Relaxed surfaces of TlVO2F2 (P21/m)

Miller indices refer to the conventional cell with roughly a = 7.1 Å, b = 3.6 Å, c = 8.3 Å, beta = 108.1°. A slab's termination, or an adsorbate's site, needn't be the most stable one. Unless it was free, the lattice is the bulk crystal's, which may come from another functional.

A (001) slab (8 F, 8 O, 4 Tl and 4 V atoms), relaxed in r2SCAN+rVV10:
24
Lattice="3.5321 0 0 0 6.9224 0 0 0 27.5061" pbc="T T F"
O 0.883 2.21 7.254
Tl 2.649 6.633 8.018
F 0.883 4.662 8.17
V 0.883 2.877 8.687
O 2.649 3.042 9.167
F 0.883 1.2 9.608
F 2.649 5.646 10.366
O 0.883 3.809 10.886
V 2.649 3.997 11.321
F 2.649 2.253 11.966
Tl 0.883 0.242 12.075
O 2.649 4.732 12.736
O 0.883 6.242 14.77
Tl 2.649 3.81 15.431
F 0.883 1.799 15.54
V 0.883 0.055 16.185
O 2.649 0.243 16.62
F 0.883 5.328 17.14
F 2.649 2.852 17.898
O 0.883 1.009 18.339
V 2.649 1.175 18.819
F 2.649 6.313 19.336
Tl 0.883 4.341 19.488
O 2.649 1.841 20.252

A (102) slab (16 F, 16 O, 8 Tl and 8 V atoms), relaxed in r2SCAN+rVV10:
48
Lattice="3.5321 0 0 0 18.3166 0 0 0 29.0825" pbc="T T F"
O 0.883 15.178 7.431
V 0.883 15.154 8.99
F 0.883 13.319 9.261
F 0.883 17.049 9.26
O 2.649 15.205 9.559
Tl 2.649 0.514 9.752
O 0.883 3.102 10.307
Tl 0.883 11.708 11.092
O 0.883 15.161 11.421
F 2.649 17.121 11.621
V 2.649 15.268 11.831
V 0.883 3.079 11.885
F 2.649 13.329 11.875
F 0.883 1.21 12.029
F 0.883 4.937 12.147
O 2.649 3.065 12.417
Tl 2.649 6.763 12.566
O 0.883 9.286 12.713
O 2.649 15.395 13.427
Tl 0.883 17.728 13.922
O 0.883 3.116 14.317
V 0.883 9.484 14.299
F 0.883 11.349 14.265
F 2.649 5.038 14.476
F 0.883 7.597 14.606
F 2.649 1.286 14.817
V 2.649 3.151 14.783
O 2.649 9.519 14.766
Tl 2.649 13.223 15.161
O 0.883 15.556 15.655
O 2.649 3.349 16.369
Tl 0.883 5.871 16.517
O 0.883 9.569 16.666
F 2.649 7.698 16.936
F 2.649 11.424 17.053
V 2.649 9.556 17.198
F 0.883 17.622 17.208
V 0.883 15.684 17.252
F 0.883 13.83 17.462
O 2.649 15.79 17.662
Tl 2.649 0.927 17.991
O 2.649 9.533 18.775
Tl 0.883 12.121 19.33
O 0.883 15.746 19.523
F 2.649 13.902 19.823
F 2.649 17.633 19.821
V 2.649 15.797 20.093
O 2.649 15.773 21.652

A (001) slab (12 F, 12 O, 6 Tl and 6 V atoms), relaxed in r2SCAN+rVV10 with the first 12 atoms held:
36
Lattice="3.5321 0 0 0 6.9224 0 0 0 34.995" pbc="T T F"
O 0.883 6.227 14.769
Tl 2.649 3.782 15.431
F 0.883 1.773 15.565
V 0.883 0.02 16.192
O 2.649 0.213 16.642
F 0.883 5.303 17.135
F 2.649 2.8 17.86
O 0.883 0.968 18.353
V 2.649 1.161 18.803
F 2.649 6.33 19.43
Tl 0.883 4.321 19.564
O 2.649 1.876 20.226
O 0.883 2.209 7.255
Tl 2.649 6.632 8.017
F 0.883 4.66 8.171
V 0.883 2.875 8.688
O 2.649 3.041 9.168
F 0.883 1.198 9.609
F 2.649 5.645 10.365
O 0.883 3.808 10.886
V 2.649 3.996 11.321
F 2.649 2.253 11.967
Tl 0.883 0.239 12.073
O 2.649 4.732 12.736
O 0.883 3.371 22.259
Tl 2.649 0.941 22.922
F 0.883 5.851 23.028
V 0.883 4.107 23.674
O 2.649 4.295 24.109
F 0.883 2.458 24.63
F 2.649 6.905 25.386
O 0.883 5.063 25.827
V 2.649 5.228 26.307
F 2.649 3.443 26.824
Tl 0.883 1.471 26.978
O 2.649 5.895 27.74
